Relaxed surfaces of Zn2Ge5N8 (Cmc21)

Miller indices refer to the conventional cell with roughly a = 6.2 Å, b = 22.0 Å, c = 5.1 Å. A slab's termination, or an adsorbate's site, needn't be the most stable one. Unless it was free, the lattice is the bulk crystal's, which may come from another functional.

A (010) slab (10 Ge, 16 N and 4 Zn atoms), relaxed in r2SCAN:
30
Lattice="5.1344 0 0 0 6.2068 0 0 0 23.1674" pbc="T T F"
N 2.049 0 7.037
N 2.006 3.103 7.137
Zn 0.109 3.103 7.227
Zn 0.14 0 7.28
Ge 2.546 1.544 7.947
Ge 2.546 4.663 7.947
N 4.404 1.575 8.077
N 4.404 4.632 8.077
N 1.821 1.444 9.71
N 1.821 4.763 9.71
Ge 5.109 1.554 9.828
Ge 5.109 4.653 9.828
N 4.371 0 10.526
Ge 2.513 0 10.635
N 4.617 3.103 10.739
N 2.049 0 12.428
Ge 5.08 3.103 12.533
N 1.803 3.103 12.641
Ge 2.542 1.549 13.34
Ge 2.542 4.658 13.34
N 4.388 1.659 13.458
N 4.388 4.547 13.458
N 1.837 1.528 15.09
N 1.837 4.679 15.09
Ge 5.113 1.56 15.22
Ge 5.113 4.647 15.22
Zn 2.676 0 15.941
Zn 2.707 3.103 15.887
N 4.574 0 16.03
N 4.616 3.103 16.131
